Relaxed point defects in PrTcAl (Imma)

Each is one defect in a periodic cell, named by the atoms that it adds and removes. Nearby atoms may have rearranged, and its site needn't be the most stable one. Unless it was free, the lattice is the bulk crystal's, which may come from another functional.

One Pr vacancy (Al16Pr15Tc16), relaxed in r2SCAN:
47
Lattice="-10.7174 0 0 -5.3587 -5.8833 -7.6375 21.4348 0 15.275" pbc="T T T"
Al -5.359 -5.88 -7.634
Tc -11.923 -4.412 -5.66
Tc -9.511 -4.412 -5.66
Tc -6.552 -4.412 -5.696
Tc -4.165 -4.412 -5.696
Al -8.029 -5.86 -3.814
Al -2.689 -5.86 -3.814
Al -8.029 -2.965 -3.814
Al -2.689 -2.965 -3.814
Pr 0 -4.412 -2.857
Pr -7.922 -4.412 -0.964
Pr -2.795 -4.412 -0.964
Al 0 -5.874 0.017
Al 0 -2.951 0.017
Al -5.359 -2.88 -0.017
Pr -8.054 -1.478 0.863
Pr -2.664 -1.478 0.863
Tc 4.152 -4.412 1.894
Tc 6.565 -4.412 1.894
Tc -1.208 -4.412 1.953
Tc 1.208 -4.412 1.953
Pr 5.359 -1.467 2.896
Pr 0 -1.306 3.007
Al 2.67 -5.873 3.804
Al 8.047 -5.873 3.804
Al -2.67 -2.951 3.804
Al 2.67 -2.951 3.804
Pr 0 -4.412 4.747
Pr 5.359 -4.412 4.72
Tc -1.237 -1.497 5.716
Tc 1.237 -1.497 5.716
Tc 4.13 -1.472 5.681
Tc 6.587 -1.472 5.681
Pr 8.033 -4.412 6.785
Pr 13.402 -4.412 6.785
Al 10.717 -5.858 7.637
Al 10.717 -2.966 7.637
Al 5.359 -2.945 7.641
Al 10.717 -0.062 7.62
Pr 2.695 -1.463 8.501
Pr 8.023 -1.463 8.501
Pr 10.717 -1.474 10.534
Pr 16.076 -1.636 10.645
Tc 9.489 -1.47 13.318
Tc 11.946 -1.47 13.318
Tc 14.839 -1.444 13.354
Tc 17.313 -1.444 13.354

One Tc vacancy (Al16Pr16Tc15), relaxed in r2SCAN:
47
Lattice="-10.7174 0 0 -5.3587 -5.8833 -7.6375 21.4348 0 15.275" pbc="T T T"
Tc -11.837 -4.412 -5.657
Tc -9.378 -4.412 -5.728
Pr -5.358 -4.412 -3.064
Pr -10.703 -4.412 -2.891
Tc -9.416 -1.457 -1.891
Tc -6.698 -1.471 -1.909
Tc -3.981 -1.484 -1.928
Tc -1.34 -1.471 -1.909
Pr -2.699 -4.412 -0.942
Pr 2.678 -4.412 -0.891
Al -5.36 -5.848 -0.049
Al -5.36 -2.977 -0.049
Al -0.009 -2.94 0.012
Al -5.346 -0.034 -0.025
Al -0.086 -0.01 0.011
Pr -8.019 -1.498 0.889
Pr -2.69 -1.506 0.9
Tc -1.343 -4.412 1.912
Tc 1.34 -4.412 1.909
Tc 4.022 -4.412 1.906
Tc 6.698 -4.412 1.909
Pr -0.019 -1.498 2.93
Pr 5.369 -1.506 2.919
Al 2.689 -2.94 3.807
Al -2.692 -0.034 3.844
Al 2.765 -0.01 3.808
Al 8.04 -5.848 3.867
Al 8.04 -2.977 3.867
Pr 0.002 -4.412 4.71
Pr 5.378 -4.412 4.761
Tc 1.378 -1.457 5.71
Tc 4.019 -1.471 5.728
Tc 6.66 -1.484 5.747
Tc 9.378 -1.471 5.728
Pr 13.383 -4.412 6.71
Pr 8.037 -4.412 6.883
Al 5.273 -2.931 7.648
Al 10.73 -2.908 7.613
Al 5.35 -0.001 7.649
Pr 2.669 -1.436 8.537
Pr 8.057 -1.444 8.526
Tc 14.516 -4.412 9.476
Pr 10.728 -1.436 10.556
Pr 16.057 -1.444 10.568
Al 8.124 -2.931 11.446
Al 8.047 -0.001 11.444
Al 13.384 -2.908 11.481

One Al vacancy (Al15Pr16Tc16), relaxed in r2SCAN:
47
Lattice="-10.7174 0 0 -5.3587 -5.8833 -7.6375 21.4348 0 15.275" pbc="T T T"
Tc -11.957 -4.431 -5.703
Tc -9.478 -4.431 -5.703
Al -8.038 -2.942 -3.819
Al -2.679 -2.942 -3.819
Pr -10.717 -4.466 -2.931
Pr -5.359 -4.393 -2.909
Tc -11.932 -1.566 -2.007
Tc -9.502 -1.566 -2.007
Pr -2.702 -4.434 -0.87
Pr 2.702 -4.434 -0.87
Al 0 -3.039 -0.085
Al -5.359 -2.919 0.004
Al -5.359 0 0
Pr -8.132 -1.451 0.776
Pr -2.586 -1.451 0.776
Tc -1.217 -4.391 1.944
Tc 1.217 -4.391 1.944
Tc 4.151 -4.401 1.964
Tc 6.566 -4.401 1.964
Pr 0 -1.424 2.798
Pr 5.359 -1.507 2.86
Al 2.691 -5.85 3.836
Al 8.027 -5.85 3.836
Al 2.679 -2.942 3.819
Al 8.038 -2.942 3.819
Al -2.668 -0.033 3.802
Al 2.668 -0.033 3.802
Pr 5.359 -4.459 4.84
Pr 0 -4.376 4.778
Tc -1.207 -1.482 5.673
Tc 1.207 -1.482 5.673
Tc 4.142 -1.493 5.693
Tc 6.575 -1.493 5.693
Pr 7.944 -4.432 6.862
Pr 13.491 -4.432 6.862
Al 10.717 -2.965 7.633
Al 5.359 0 7.638
Al 10.717 0 7.638
Al 5.359 -2.844 7.722
Pr 2.657 -1.449 8.507
Pr 8.061 -1.449 8.507
Tc 14.861 -4.318 9.644
Tc 17.291 -4.318 9.644
Pr 10.717 -1.49 10.546
Pr 16.076 -1.418 10.569
Tc 14.837 -1.452 13.341
Tc 17.315 -1.452 13.341
